Relaxed structures from a DFT study of TiCl4 adsorbed on Si0.5Ge0.5(100), with OH on each dimer's Si and H on its Ge, on alternate sides of the row

They can include metastable forms and reference structures, such as a clean host or a free molecule. Learned potentials proposed many of the starting structures, and made any amorphous part.

A slab (Cl4Ge28H24O4Si28Ti), relaxed in r2SCAN+rVV10 with the first 32 atoms held:
89
Lattice="11.0667 0 0 0 11.0667 0 0 0 32" pbc="T T F"
H 3.598 0.842 5.015
H 9.121 0.841 5.006
H 4.704 1.916 5.021
H 10.257 1.954 5.036
H 0.807 3.582 5.037
H 6.372 3.599 5.017
H 1.93 4.685 5.029
H 7.483 4.721 5.046
H 9.133 6.326 5.044
H 3.584 6.371 5
H 4.724 7.489 5.036
H 10.237 7.505 5.044
H 0.831 9.102 5.049
H 6.342 9.119 5.042
H 1.928 10.234 5.017
H 7.467 10.225 5.018
Ge 2.767 0 5.959
Ge 8.3 0 5.959
Si 0 2.767 5.959
Ge 5.533 2.767 5.959
Ge 2.767 5.533 5.959
Si 8.3 5.533 5.959
Si 0 8.3 5.959
Si 5.533 8.3 5.959
Si 1.383 1.383 7.343
Ge 6.917 1.383 7.343
Si 4.15 4.15 7.343
Ge 9.683 4.15 7.343
Si 1.383 6.917 7.343
Si 6.917 6.917 7.343
Ge 4.15 9.683 7.343
Ge 9.683 9.683 7.343
Si 2.725 2.811 8.676
Si 0.053 5.516 8.702
Ge 5.535 5.528 8.723
Ge 2.753 8.273 8.741
Si 8.257 8.307 8.687
Si 5.546 11.054 8.715
Ge 0.001 0.039 8.762
Ge 8.332 2.736 8.785
Ge 4.117 1.393 9.993
Ge 9.672 6.91 9.983
Si 1.374 4.137 10.134
Si 6.933 4.154 10.064
Si 1.397 9.691 10.062
Si 9.715 1.396 10.223
Ge 4.157 6.91 10.22
Ge 6.903 9.672 10.163
Si 8.298 5.534 11.34
Ge 5.535 2.778 11.394
Ge 11.055 8.319 11.388
Si 2.772 11.05 11.353
Si 0.039 2.769 11.557
Ge 2.723 5.501 11.638
Si 5.527 8.308 11.62
Ge 8.334 11.064 11.63
Si 1.444 1.287 12.792
Ge 9.662 4.247 12.837
Si 6.996 6.848 12.796
Si 4.081 9.763 12.835
Si 9.759 9.616 12.916
Ge 6.829 1.422 12.954
Ge 4.204 4.075 12.989
Ge 1.29 6.989 12.974
Si 4.993 0.422 14.133
Ge 3.242 2.141 14.136
Ge 7.827 3.304 14.143
Si 6.115 5.062 14.059
Ge 8.779 7.782 14.111
Ge 2.254 8.911 14.134
Si 0.477 10.617 14.075
Si 10.507 6.054 14.174
H 8.312 8.128 15.537
O 11.044 0.003 15.587
H 2.765 2.445 15.567
H 8.248 3.008 15.586
H 2.655 8.611 15.585
O 5.327 10.913 15.646
O 5.82 5.652 15.652
O 10.718 5.661 15.759
H 6.338 6.433 15.892
Cl 2.893 5.575 15.979
H 0.603 0.48 16.14
H 0.542 5.458 16.068
H 5.57 0.492 16.317
Cl 5.505 3.051 17.029
Ti 4.582 5.054 17.345
Cl 5.709 6.691 18.324
Cl 3.344 4.509 19.078

A slab (Cl4Ge28H24O4Si28Ti), relaxed in r2SCAN+rVV10 with the first 32 atoms held:
89
Lattice="11.0667 0 0 0 11.0667 0 0 0 32" pbc="T T F"
H 3.598 0.842 5.015
H 9.121 0.841 5.006
H 4.704 1.916 5.021
H 10.257 1.954 5.036
H 0.807 3.582 5.037
H 6.372 3.599 5.017
H 1.93 4.685 5.029
H 7.483 4.721 5.046
H 9.133 6.326 5.044
H 3.584 6.371 5
H 4.724 7.489 5.036
H 10.237 7.505 5.044
H 0.831 9.102 5.049
H 6.342 9.119 5.042
H 1.928 10.234 5.017
H 7.467 10.225 5.018
Ge 2.767 0 5.959
Ge 8.3 0 5.959
Si 0 2.767 5.959
Ge 5.533 2.767 5.959
Ge 2.767 5.533 5.959
Si 8.3 5.533 5.959
Si 0 8.3 5.959
Si 5.533 8.3 5.959
Si 1.383 1.383 7.343
Ge 6.917 1.383 7.343
Si 4.15 4.15 7.343
Ge 9.683 4.15 7.343
Si 1.383 6.917 7.343
Si 6.917 6.917 7.343
Ge 4.15 9.683 7.343
Ge 9.683 9.683 7.343
Si 2.724 2.81 8.673
Si 0.046 5.521 8.704
Ge 5.537 5.526 8.722
Ge 2.752 8.273 8.741
Si 8.259 8.307 8.689
Si 5.553 11.05 8.713
Ge 11.065 0.039 8.763
Ge 8.332 2.734 8.787
Ge 4.126 1.395 9.98
Ge 9.664 6.91 9.996
Si 1.364 4.133 10.128
Si 6.933 4.15 10.065
Si 1.392 9.69 10.06
Si 9.709 1.387 10.229
Ge 4.163 6.914 10.214
Ge 6.916 9.677 10.169
Si 2.785 11.049 11.332
Ge 5.535 2.769 11.391
Si 8.283 5.533 11.352
Ge 11.05 8.329 11.399
Si 0.025 2.766 11.559
Ge 2.723 5.494 11.609
Si 5.544 8.307 11.614
Ge 8.337 0.001 11.664
Si 1.467 1.296 12.771
Ge 9.632 4.224 12.848
Si 6.979 6.837 12.813
Si 4.105 9.777 12.811
Ge 1.288 6.967 12.949
Ge 6.827 1.438 12.98
Ge 4.205 4.085 12.955
Si 9.759 9.609 12.964
Si 0.568 10.578 14.019
Si 4.98 0.441 14.147
Ge 3.245 2.168 14.133
Si 6.033 5.104 14.116
Ge 8.784 7.742 14.116
Ge 2.317 8.852 14.104
Ge 7.762 3.357 14.168
Si 10.521 6.01 14.155
H 8.304 8.059 15.541
H 2.736 8.561 15.549
O 0.292 0.106 15.615
H 2.766 2.481 15.566
H 8.174 3.065 15.617
O 5.537 5.558 15.627
O 10.827 5.438 15.673
O 5.22 11.046 15.711
H 0.845 0.865 15.852
Cl 8.453 0.071 15.958
H 6.124 10.992 16.042
H 6.154 6.055 16.172
H 11.036 6.088 16.352
Cl 0.005 8.574 17.002
Ti 10.14 10.575 17.317
Cl 0.225 1.11 18.317
Cl 8.882 10.013 19.03

A slab (Cl4Ge28H24O4Si28Ti), relaxed in r2SCAN+rVV10 with the first 32 atoms held:
89
Lattice="11.0667 0 0 0 11.0667 0 0 0 32" pbc="T T F"
H 3.598 0.842 5.015
H 9.121 0.841 5.006
H 4.704 1.916 5.021
H 10.257 1.954 5.036
H 0.807 3.582 5.037
H 6.372 3.599 5.017
H 1.93 4.685 5.029
H 7.483 4.721 5.046
H 9.133 6.326 5.044
H 3.584 6.371 5
H 4.724 7.489 5.036
H 10.237 7.505 5.044
H 0.831 9.102 5.049
H 6.342 9.119 5.042
H 1.928 10.234 5.017
H 7.467 10.225 5.018
Ge 2.767 0 5.959
Ge 8.3 0 5.959
Si 0 2.767 5.959
Ge 5.533 2.767 5.959
Ge 2.767 5.533 5.959
Si 8.3 5.533 5.959
Si 0 8.3 5.959
Si 5.533 8.3 5.959
Si 1.383 1.383 7.343
Ge 6.917 1.383 7.343
Si 4.15 4.15 7.343
Ge 9.683 4.15 7.343
Si 1.383 6.917 7.343
Si 6.917 6.917 7.343
Ge 4.15 9.683 7.343
Ge 9.683 9.683 7.343
Si 2.726 2.811 8.674
Si 0.049 5.517 8.704
Ge 5.53 5.531 8.719
Ge 2.753 8.274 8.743
Si 8.259 8.307 8.687
Si 5.547 11.052 8.716
Ge 0.003 0.036 8.761
Ge 8.334 2.737 8.785
Ge 4.118 1.394 9.991
Ge 9.668 6.91 9.989
Si 1.375 4.137 10.133
Si 6.926 4.153 10.055
Si 1.398 9.692 10.066
Si 9.719 1.391 10.221
Ge 4.157 6.911 10.221
Ge 6.907 9.671 10.163
Si 8.262 5.551 11.336
Ge 5.534 2.78 11.388
Ge 11.058 8.318 11.393
Si 2.767 11.062 11.354
Si 0.049 2.759 11.557
Ge 2.735 5.484 11.637
Si 5.536 8.304 11.62
Ge 8.347 11.056 11.631
Si 1.458 1.297 12.821
Ge 9.63 4.229 12.795
Si 6.969 6.837 12.83
Si 4.089 9.769 12.813
Ge 6.838 1.421 12.939
Si 9.78 9.62 12.928
Ge 4.225 4.079 12.99
Ge 1.315 6.99 12.973
Si 5.003 0.424 14.117
Ge 7.795 3.324 14.135
Si 10.479 6.058 14.072
Ge 8.757 7.801 14.108
Ge 2.281 8.912 14.13
Si 0.509 10.622 14.098
Ge 3.265 2.157 14.154
Si 6.085 5.076 14.151
H 8.323 8.125 15.541
O 0.169 0.135 15.61
H 2.838 2.459 15.596
H 8.248 3.01 15.579
H 2.732 8.6 15.561
O 5.356 10.896 15.62
O 5.875 5.455 15.741
O 10.757 5.463 15.663
H 10.252 4.667 15.884
Cl 2.621 5.51 16.019
H 5.014 5.78 16.03
H 5.676 0.445 16.284
H 0.017 10.549 16.301
Cl 11.065 8.05 17.037
Ti 0.924 6.046 17.364
Cl 10.87 4.391 18.322
Cl 2.135 6.6 19.112

A slab (Cl4Ge28H24O4Si28Ti), relaxed in r2SCAN+rVV10 with the first 32 atoms held:
89
Lattice="11.0667 0 0 0 11.0667 0 0 0 32" pbc="T T F"
H 3.598 0.842 5.015
H 9.121 0.841 5.006
H 4.704 1.916 5.021
H 10.257 1.954 5.036
H 0.807 3.582 5.037
H 6.372 3.599 5.017
H 1.93 4.685 5.029
H 7.483 4.721 5.046
H 9.133 6.326 5.044
H 3.584 6.371 5
H 4.724 7.489 5.036
H 10.237 7.505 5.044
H 0.831 9.102 5.049
H 6.342 9.119 5.042
H 1.928 10.234 5.017
H 7.467 10.225 5.018
Ge 2.767 0 5.959
Ge 8.3 0 5.959
Si 0 2.767 5.959
Ge 5.533 2.767 5.959
Ge 2.767 5.533 5.959
Si 8.3 5.533 5.959
Si 0 8.3 5.959
Si 5.533 8.3 5.959
Si 1.383 1.383 7.343
Ge 6.917 1.383 7.343
Si 4.15 4.15 7.343
Ge 9.683 4.15 7.343
Si 1.383 6.917 7.343
Si 6.917 6.917 7.343
Ge 4.15 9.683 7.343
Ge 9.683 9.683 7.343
Si 2.724 2.809 8.672
Si 0.046 5.519 8.702
Ge 5.536 5.532 8.724
Ge 2.758 8.275 8.741
Si 8.255 8.304 8.688
Si 5.546 11.047 8.715
Ge 0.004 0.038 8.762
Ge 8.331 2.741 8.784
Ge 4.111 1.384 9.986
Ge 9.659 6.905 9.991
Si 1.373 4.139 10.125
Si 6.935 4.161 10.066
Si 1.405 9.692 10.063
Si 9.713 1.394 10.216
Ge 4.169 6.922 10.223
Ge 6.895 9.658 10.167
Ge 5.534 2.77 11.371
Si 8.274 5.548 11.368
Ge 11.058 8.318 11.373
Si 2.777 11.049 11.367
Si 0.039 2.769 11.545
Ge 2.729 5.508 11.614
Ge 8.332 11.05 11.613
Si 5.53 8.306 11.66
Si 1.439 1.297 12.79
Ge 9.666 4.243 12.827
Ge 6.815 1.394 12.925
Si 6.991 6.854 12.877
Si 9.762 9.61 12.897
Si 4.082 9.771 12.875
Ge 4.205 4.082 12.951
Ge 1.295 6.985 12.953
Ge 3.23 2.18 14.117
Ge 7.832 3.263 14.096
Si 6.12 5 14.065
Ge 8.825 7.781 14.125
Ge 2.222 8.918 14.123
Si 0.46 10.628 14.059
Si 4.969 0.479 14.153
Si 10.533 6.034 14.157
O 11.023 -0.001 15.575
H 2.799 2.49 15.56
H 8.161 3.004 15.58
H 8.457 8.154 15.564
H 2.56 8.616 15.589
O 10.781 5.547 15.712
O 5.279 0.232 15.752
O 5.866 5.27 15.756
Cl 5.569 8.142 15.927
Cl 2.923 5.486 16.026
H 0.577 0.486 16.125
H 0.574 5.724 16.11
H 5.426 10.395 16.057
H 6.405 4.689 16.31
Ti 4.619 6.473 17.069
Cl 3.437 7.729 18.436
Cl 5.714 5.336 18.626

A slab (Cl4Ge28H24O4Si28Ti), relaxed in r2SCAN+rVV10 with the first 32 atoms held:
89
Lattice="11.0667 0 0 0 11.0667 0 0 0 32" pbc="T T F"
H 3.598 0.842 5.015
H 9.121 0.841 5.006
H 4.704 1.916 5.021
H 10.257 1.954 5.036
H 0.807 3.582 5.037
H 6.372 3.599 5.017
H 1.93 4.685 5.029
H 7.483 4.721 5.046
H 9.133 6.326 5.044
H 3.584 6.371 5
H 4.724 7.489 5.036
H 10.237 7.505 5.044
H 0.831 9.102 5.049
H 6.342 9.119 5.042
H 1.928 10.234 5.017
H 7.467 10.225 5.018
Ge 2.767 0 5.959
Ge 8.3 0 5.959
Si 0 2.767 5.959
Ge 5.533 2.767 5.959
Ge 2.767 5.533 5.959
Si 8.3 5.533 5.959
Si 0 8.3 5.959
Si 5.533 8.3 5.959
Si 1.383 1.383 7.343
Ge 6.917 1.383 7.343
Si 4.15 4.15 7.343
Ge 9.683 4.15 7.343
Si 1.383 6.917 7.343
Si 6.917 6.917 7.343
Ge 4.15 9.683 7.343
Ge 9.683 9.683 7.343
Si 2.722 2.809 8.673
Si 0.044 5.519 8.704
Ge 5.539 5.53 8.72
Ge 2.756 8.276 8.743
Si 8.257 8.306 8.691
Si 5.549 11.048 8.713
Ge -0.001 0.04 8.759
Ge 8.334 2.739 8.788
Ge 4.118 1.386 9.981
Ge 9.659 6.905 9.998
Si 1.362 4.134 10.127
Si 6.936 4.161 10.065
Si 1.397 9.697 10.06
Si 9.713 1.388 10.224
Ge 4.174 6.92 10.215
Ge 6.907 9.672 10.17
Ge 5.538 2.768 11.368
Si 8.277 5.543 11.374
Ge 11.054 8.324 11.382
Si 2.771 11.058 11.353
Si 0.031 2.76 11.56
Ge 2.735 5.496 11.595
Si 5.543 8.31 11.64
Ge 8.336 11.061 11.645
Si 1.457 1.302 12.801
Ge 9.627 4.209 12.846
Si 4.082 9.77 12.831
Ge 4.211 4.076 12.926
Si 6.972 6.839 12.867
Ge 1.314 6.983 12.928
Si 9.785 9.627 12.935
Ge 6.825 1.432 12.95
Si 4.972 0.453 14.115
Ge 3.244 2.192 14.132
Si 6.014 5.075 14.127
Si 10.584 5.973 14.121
Ge 8.855 7.734 14.085
Ge 2.266 8.89 14.127
Si 0.517 10.636 14.088
Ge 7.761 3.334 14.17
O 0.175 0.202 15.578
H 2.817 2.538 15.565
H 8.175 2.987 15.611
O 10.947 5.382 15.621
O 5.445 5.488 15.622
H 8.473 8.089 15.571
H 2.693 8.54 15.562
O 5.296 10.96 15.642
H 0.409 5.946 16.194
H 6.077 5.87 16.242
H 5.611 0.536 16.283
H 10.981 10.644 16.262
Cl 10.983 8.352 17.105
Cl 8.051 6.051 17.513
Cl 7.617 9.781 17.533
Ti 8.908 8.054 17.829
Cl 9.214 8.054 19.985
